Relaxed structures from a DFT study of anatase TiO2 with 4 Ge for Ti in 8 formula units; one quasi-random cell, stress-free

They can include metastable forms, forms that only their symmetry keeps from distorting, and reference structures, such as a clean host or a free molecule. Many lattices were held, and may come from another functional. Learned potentials proposed many of the starting structures, and made any amorphous part.

A crystal, started in the anatase structure (GeTiO4), relaxed in PBEsol with the lattice free:
{"group": "P222_1", "cell": {"a": 5.272, "b": 9.475, "c": 5.272}, "sites": [["Ge", "2a", 0.2507, 0, 0], ["Ge", "2c", 0, 0.2427, 0.25], ["O", "2c", 0, 0.0422, 0.25], ["O", "2c", 0, 0.4464, 0.25], ["O", "2d", 0.5, 0.0406, 0.75], ["O", "2d", 0.5, 0.4537, 0.75], ["O", "4e", 0.2428, 0.2894, 0.4999], ["O", "4e", 0.2502, 0.1994, 0.0033], ["Ti", "2b", 0.2482, 0.5, 0.5], ["Ti", "2d", 0.5, 0.2476, 0.75]]}

A crystal, started in the anatase structure (GeTiO4), relaxed in r2SCAN+rVV10 with the lattice free:
{"group": "P222_1", "cell": {"a": 5.267, "b": 9.403, "c": 5.267}, "sites": [["Ge", "2b", 0.2499, 0.5, 0], ["Ge", "2d", 0.5, 0.2578, 0.25], ["O", "2c", 0, 0.0458, 0.75], ["O", "2c", 0, 0.4618, 0.75], ["O", "2d", 0.5, 0.0533, 0.25], ["O", "2d", 0.5, 0.4595, 0.25], ["O", "4e", 0.2509, 0.2999, 0.0041], ["O", "4e", 0.2574, 0.2125, 0.4994], ["Ti", "2a", 0.2521, 0, 0.5], ["Ti", "2c", 0, 0.2535, 0.75]]}

A crystal, started in the anatase structure (GeTiO4), relaxed in LDA with the lattice free:
{"group": "P222_1", "cell": {"a": 5.226, "b": 9.403, "c": 5.227}, "sites": [["Ge", "2a", 0.2508, 0, 0], ["Ge", "2c", 0, 0.2426, 0.25], ["O", "2c", 0, 0.0417, 0.25], ["O", "2c", 0, 0.4465, 0.25], ["O", "2d", 0.5, 0.0401, 0.75], ["O", "2d", 0.5, 0.4538, 0.75], ["O", "4e", 0.2424, 0.289, 0.4999], ["O", "4e", 0.2502, 0.1996, 0.0037], ["Ti", "2b", 0.248, 0.5, 0.5], ["Ti", "2d", 0.5, 0.2477, 0.75]]}
